Relaxed structures: Pm-3m SrTiO3(110) on C2/m Al2O3(100)

3 cells of SrTiO3(110) on 4 of Al2O3(100), with [1-10] along [001]; the film is strained by +1.7% and −0.8% in the plane and −0.1% along its normal. The learned potential PET-MAD placed the film on the substrate, for up to three pairs of terminations. DFT then relaxed up to 6 Å on each side of the interface, with the rest of the substrate held and the rest of the film rigid, and the same atoms of each slab alone.

The strained slab of Pm-3m SrTiO3(110) alone (63 O, 21 Sr and 21 Ti atoms), relaxed in r2SCAN+rVV10:
105
Lattice="0 5.6097 0 -11.6114 0 0 0 0 32" pbc="T T F"
O -9.192 1.104 6.686
O -5.322 1.104 6.686
O -1.451 1.104 6.686
O -11.127 2.966 7.588
O -7.257 2.967 7.587
O -3.387 2.966 7.588
Ti -9.192 2.511 7.708
Ti -5.322 2.511 7.708
Ti -1.452 2.511 7.708
Sr -11.127 5.51 7.741
Sr -7.257 5.511 7.742
Sr -3.387 5.51 7.742
O -9.192 4.396 8.978
O -5.322 4.396 8.978
O -1.451 4.396 8.978
O -9.191 1.582 9.264
O -5.323 1.582 9.264
O -1.451 1.582 9.265
O -11.127 0.033 10.476
O -7.257 0.032 10.477
O -3.387 0.033 10.476
Sr -11.128 2.752 10.52
Sr -7.258 2.753 10.52
Sr -3.387 2.752 10.52
Ti -9.194 5.526 10.471
Ti -5.323 5.526 10.471
Ti -1.453 5.526 10.47
O -9.193 4.166 11.808
O -5.322 4.166 11.808
O -1.451 4.166 11.808
O -9.193 1.371 11.911
O -5.322 1.371 11.911
O -1.452 1.371 11.911
O -11.128 2.767 13.238
Ti -9.193 2.767 13.238
O -7.257 2.767 13.238
Ti -5.322 2.767 13.238
O -3.387 2.767 13.238
Ti -1.452 2.767 13.238
Sr -11.128 5.571 13.238
Sr -7.257 5.571 13.238
Sr -3.387 5.571 13.238
O -9.193 1.364 14.616
O -5.322 1.364 14.616
O -1.452 1.364 14.616
O -9.193 4.169 14.616
O -5.322 4.169 14.616
O -1.452 4.169 14.616
Sr -11.128 2.767 15.993
Sr -7.257 2.767 15.993
Sr -3.387 2.767 15.993
O -11.128 5.571 15.993
Ti -9.193 5.571 15.993
O -7.257 5.571 15.993
Ti -5.322 5.571 15.993
O -3.387 5.571 15.993
Ti -1.452 5.571 15.993
O -9.193 1.364 17.371
O -5.322 1.364 17.371
O -1.452 1.364 17.371
O -9.193 4.169 17.371
O -5.322 4.169 17.371
O -1.452 4.169 17.371
O -11.128 2.767 18.749
Ti -9.193 2.767 18.749
O -7.257 2.767 18.749
Ti -5.322 2.767 18.749
O -3.387 2.767 18.749
Ti -1.452 2.767 18.749
Sr -11.128 5.571 18.749
Sr -7.257 5.571 18.749
Sr -3.387 5.571 18.749
O -9.193 1.364 20.127
O -5.322 1.364 20.127
O -1.452 1.364 20.127
O -9.193 4.169 20.127
O -5.322 4.169 20.127
O -1.452 4.169 20.127
Sr -11.128 2.714 21.477
Sr -7.257 2.714 21.477
Sr -3.387 2.714 21.477
Ti -9.193 5.491 21.514
Ti -5.323 5.491 21.514
Ti -1.452 5.491 21.514
O -11.127 5.597 21.509
O -7.257 5.597 21.509
O -3.387 5.597 21.509
O -9.193 1.524 22.756
O -5.323 1.524 22.756
O -1.453 1.524 22.756
O -9.191 4.336 22.985
O -5.321 4.336 22.985
O -1.451 4.336 22.985
Sr -11.127 5.456 24.235
Sr -7.256 5.456 24.235
Sr -3.386 5.456 24.235
Ti -9.193 2.448 24.311
Ti -5.322 2.448 24.311
Ti -1.452 2.448 24.311
O -11.126 2.923 24.439
O -7.255 2.923 24.439
O -3.385 2.923 24.439
O -9.191 1.037 25.326
O -5.32 1.037 25.326
O -1.45 1.037 25.326
